Relaxed structures from a DFT study of Mo on Se's site in free-standing monolayer 2H-WSe2

They can include metastable forms and reference structures, such as a clean host or a free molecule. Learned potentials proposed many of the starting structures, and made any amorphous part.

A slab (MoSe71W36, charge +1, net moment 1 μB), relaxed in rev-vdW-DF2:
108
Lattice="19.8263 0 0 -9.9132 17.1701 0 0 0 19" pbc="T T F"
Se 0 1.909 7.671
Se 3.352 1.868 7.839
Se 16.474 1.868 7.839
Se -1.658 4.83 7.828
Se 1.658 4.83 7.828
Se 6.619 1.909 7.934
Se 13.207 1.909 7.934
Se 4.963 4.774 7.921
Se 14.863 4.774 7.921
Se -3.319 7.638 7.937
Se 3.319 7.638 7.937
Se 0 7.686 7.897
Se -1.66 10.506 7.945
Se 1.66 10.506 7.945
Se -3.305 13.349 7.949
Se 3.305 13.349 7.949
Se 9.913 13.35 7.944
Se -6.619 13.355 7.949
Se 0 13.356 7.95
Se 6.619 13.355 7.949
Se -8.278 16.22 7.901
Se -4.937 16.194 7.917
Se -1.646 16.214 7.945
Se 1.646 16.214 7.945
Se 4.937 16.194 7.917
Se 8.278 16.22 7.901
Se 9.913 1.912 7.952
Se 8.264 4.773 7.955
Se 11.562 4.773 7.955
Se 6.614 7.635 7.958
Se 9.913 7.634 7.964
Se 13.212 7.635 7.958
Se -4.966 10.496 7.958
Se 4.966 10.496 7.958
Se 8.264 10.493 7.964
Se 11.563 10.493 7.964
W -1.584 2.843 9.412
W 1.584 2.843 9.412
W 0 5.743 9.529
W 6.602 0 9.614
W 9.913 0.002 9.631
W 13.224 0 9.614
W 0 0.15 9.551
W 4.93 2.86 9.583
W 8.255 2.862 9.632
W 11.571 2.862 9.632
W 14.897 2.86 9.583
W -3.285 5.698 9.585
W 3.285 5.698 9.585
W 6.6 5.719 9.629
W 9.913 5.725 9.642
W 13.226 5.72 9.629
W -4.957 8.582 9.636
W -1.653 8.583 9.61
W 1.653 8.583 9.61
W 4.957 8.582 9.636
W 8.261 8.586 9.647
W 11.565 8.585 9.647
W -3.309 11.447 9.635
W 0 11.446 9.629
W 3.309 11.447 9.635
W -6.614 11.455 9.642
W 6.615 11.455 9.642
W 9.913 11.455 9.643
W -4.962 14.31 9.623
W -1.655 14.309 9.631
W 1.655 14.309 9.631
W 4.962 14.31 9.623
W 8.279 14.332 9.615
W 11.548 14.332 9.615
W -6.618 17.158 9.559
W 6.618 17.158 9.559
Se 3.19 1.897 11.205
Se 16.636 1.897 11.205
Se -1.566 4.691 11.236
Se 1.567 4.692 11.236
Se 6.57 1.91 11.289
Se 9.913 1.909 11.313
Se 13.257 1.91 11.289
Mo 0 2.281 11.298
Se 4.925 4.749 11.283
Se 14.901 4.749 11.283
Se 8.251 4.766 11.316
Se 11.575 4.766 11.316
Se -3.288 7.598 11.29
Se 0 7.613 11.27
Se 3.288 7.598 11.29
Se 6.601 7.622 11.32
Se 9.913 7.63 11.329
Se 13.225 7.622 11.32
Se -4.958 10.493 11.319
Se -1.652 10.483 11.306
Se 1.652 10.483 11.306
Se 4.958 10.493 11.319
Se 8.262 10.5 11.327
Se 11.565 10.5 11.327
Se -6.626 13.384 11.308
Se -3.312 13.36 11.312
Se 0 13.355 11.311
Se 3.312 13.36 11.312
Se 6.626 13.384 11.308
Se 9.913 13.381 11.311
Se -4.981 16.231 11.281
Se -1.661 16.222 11.307
Se 1.661 16.222 11.307
Se 4.981 16.231 11.281
Se -8.305 16.308 11.259
Se 8.305 16.308 11.259

A slab (MoSe71W36, net moment 2 μB), relaxed in rev-vdW-DF2:
108
Lattice="19.8263 0 0 -9.9132 17.1701 0 0 0 19" pbc="T T F"
Se -0.001 1.908 7.665
Se 3.328 1.898 7.822
Se 16.5 1.899 7.828
Se -1.655 4.793 7.828
Se 1.654 4.797 7.825
Se -8.24 16.2 7.821
Se 8.237 16.201 7.824
Se 6.613 1.915 7.895
Se 9.913 1.914 7.912
Se 13.212 1.914 7.898
Se 4.96 4.774 7.888
Se 8.262 4.773 7.917
Se 11.563 4.772 7.918
Se 14.865 4.772 7.89
Se -3.313 7.633 7.898
Se 3.311 7.634 7.897
Se 6.61 7.633 7.918
Se 9.912 7.632 7.924
Se 13.214 7.632 7.918
Se -0.001 7.663 7.867
Se -4.962 10.49 7.912
Se -1.657 10.499 7.9
Se 1.655 10.5 7.901
Se 4.96 10.491 7.913
Se 8.261 10.491 7.918
Se 11.563 10.49 7.917
Se -6.612 13.347 7.896
Se -3.302 13.348 7.899
Se 3.3 13.349 7.901
Se 6.609 13.348 7.897
Se 9.911 13.35 7.888
Se -0.001 13.355 7.902
Se -4.93 16.201 7.863
Se -1.646 16.217 7.899
Se 1.644 16.217 7.9
Se 4.928 16.202 7.866
W 0.001 0.092 9.437
W -1.569 2.814 9.445
W 1.573 2.814 9.437
W -0.001 5.734 9.515
W -6.601 17.166 9.51
W 6.599 17.166 9.514
W 6.604 0 9.568
W 9.912 0.002 9.586
W 13.22 0 9.571
W 4.932 2.86 9.552
W 8.254 2.861 9.592
W 11.57 2.861 9.593
W 14.892 2.86 9.555
W -3.291 5.705 9.556
W 3.289 5.706 9.554
W 6.6 5.72 9.591
W 9.912 5.723 9.603
W 13.225 5.719 9.592
W -4.953 8.582 9.593
W -1.651 8.583 9.571
W 1.649 8.583 9.571
W 4.951 8.582 9.593
W 8.259 8.586 9.603
W 11.565 8.586 9.603
W -3.307 11.447 9.587
W -0.001 11.447 9.583
W 3.304 11.447 9.588
W -6.611 11.453 9.592
W 6.609 11.453 9.593
W 9.912 11.456 9.591
W -8.271 14.331 9.552
W -4.959 14.313 9.568
W -1.654 14.31 9.581
W 1.652 14.31 9.583
W 4.956 14.313 9.571
W 8.269 14.33 9.553
Se 3.197 1.89 11.189
Se 16.626 1.891 11.193
Se -1.585 4.688 11.193
Se 1.583 4.686 11.19
Se 4.926 4.752 11.249
Se -0.001 7.611 11.237
Se 9.912 13.39 11.249
Se -4.977 16.228 11.233
Se 4.974 16.228 11.236
Se -8.299 16.319 11.188
Se 8.299 16.318 11.189
Mo 0.017 1.895 11.335
Se 6.573 1.906 11.251
Se 9.912 1.907 11.271
Se 13.25 1.907 11.254
Se 8.25 4.765 11.276
Se 11.574 4.765 11.277
Se 14.899 4.753 11.251
Se -3.287 7.604 11.254
Se 3.285 7.603 11.253
Se 6.599 7.626 11.277
Se 9.912 7.632 11.285
Se 13.225 7.626 11.277
Se -4.956 10.495 11.272
Se -1.652 10.486 11.261
Se 1.649 10.486 11.262
Se 4.954 10.495 11.272
Se 8.261 10.504 11.277
Se 11.564 10.504 11.276
Se -6.625 13.386 11.251
Se -3.312 13.361 11.26
Se -0.002 13.356 11.263
Se 3.309 13.361 11.262
Se 6.623 13.386 11.253
Se -1.662 16.22 11.26
Se 1.658 16.22 11.261

A slab (MoSe71W36, charge -1, net moment 3 μB), relaxed in rev-vdW-DF2:
108
Lattice="19.8263 0 0 -9.9132 17.1701 0 0 0 19" pbc="T T F"
Se 0 1.908 7.678
Se 3.327 1.898 7.771
Se 6.615 1.908 7.84
Se 13.211 1.908 7.84
Se 16.5 1.898 7.772
Se -1.655 4.793 7.772
Se 1.654 4.794 7.771
Se 4.96 4.771 7.831
Se 14.866 4.772 7.831
Se -3.308 7.637 7.84
Se 3.308 7.637 7.84
Se 0 7.655 7.818
Se -1.653 10.5 7.849
Se 1.653 10.5 7.849
Se -6.606 13.349 7.84
Se 6.606 13.349 7.84
Se -3.299 13.35 7.849
Se 3.299 13.35 7.849
Se 9.913 13.35 7.831
Se -8.242 16.202 7.772
Se -4.936 16.204 7.818
Se -1.646 16.214 7.849
Se 1.646 16.214 7.849
Se 4.936 16.204 7.818
Se 8.242 16.202 7.772
Se 9.913 1.908 7.857
Se 8.263 4.769 7.857
Se 11.564 4.769 7.858
Se 6.609 7.633 7.857
Se 9.913 7.631 7.864
Se 13.217 7.633 7.858
Se -4.957 10.493 7.857
Se 4.956 10.493 7.857
Se 8.26 10.492 7.857
Se 11.567 10.492 7.858
Se 0 13.355 7.854
W 0 0.055 9.41
W -1.604 2.835 9.41
W 1.606 2.834 9.409
W 3.307 -0.001 9.466
W 6.606 -0.002 9.518
W 9.913 -0.002 9.535
W 13.22 -0.002 9.518
W 16.52 -0.002 9.467
W 4.941 2.857 9.497
W 8.256 2.858 9.534
W 11.571 2.858 9.534
W 14.885 2.857 9.497
W -3.293 5.712 9.497
W 0 5.726 9.466
W 3.293 5.712 9.497
W 6.603 5.72 9.53
W 9.913 5.721 9.541
W 13.224 5.72 9.53
W -4.951 8.583 9.534
W -1.65 8.584 9.518
W 1.65 8.584 9.518
W 4.951 8.582 9.534
W 8.259 8.586 9.541
W 11.567 8.586 9.541
W -3.303 11.448 9.535
W 0 11.446 9.533
W 3.303 11.448 9.535
W -6.608 11.453 9.534
W 6.608 11.453 9.534
W 9.913 11.454 9.53
W -8.265 14.324 9.497
W -4.957 14.311 9.518
W -1.652 14.309 9.533
W 1.652 14.309 9.533
W 4.956 14.311 9.518
W 8.265 14.324 9.497
Se 3.207 1.9 11.143
Se 16.62 1.9 11.144
Se -1.597 4.689 11.144
Se 1.596 4.689 11.143
Se -8.303 16.305 11.144
Se 8.303 16.305 11.144
Se 6.578 1.907 11.198
Se 9.913 1.907 11.214
Se 13.249 1.907 11.198
Se 4.93 4.754 11.189
Se 8.252 4.765 11.215
Se 11.574 4.765 11.215
Se 14.896 4.754 11.19
Se -3.288 7.605 11.198
Se 0 7.606 11.183
Se 3.288 7.604 11.198
Se 6.6 7.625 11.215
Se 9.913 7.631 11.221
Se 13.226 7.626 11.215
Se -4.956 10.494 11.215
Se -1.651 10.484 11.21
Se 1.651 10.484 11.21
Se 4.956 10.493 11.214
Se 8.262 10.503 11.215
Se 11.564 10.503 11.215
Se -6.624 13.382 11.198
Se -3.312 13.36 11.21
Se 0 13.355 11.214
Se 3.312 13.36 11.21
Se 6.624 13.382 11.198
Se 9.913 13.385 11.19
Se -4.979 16.229 11.183
Se -1.66 16.22 11.21
Se 1.66 16.22 11.21
Se 4.979 16.229 11.183
Mo 0.002 1.908 11.322
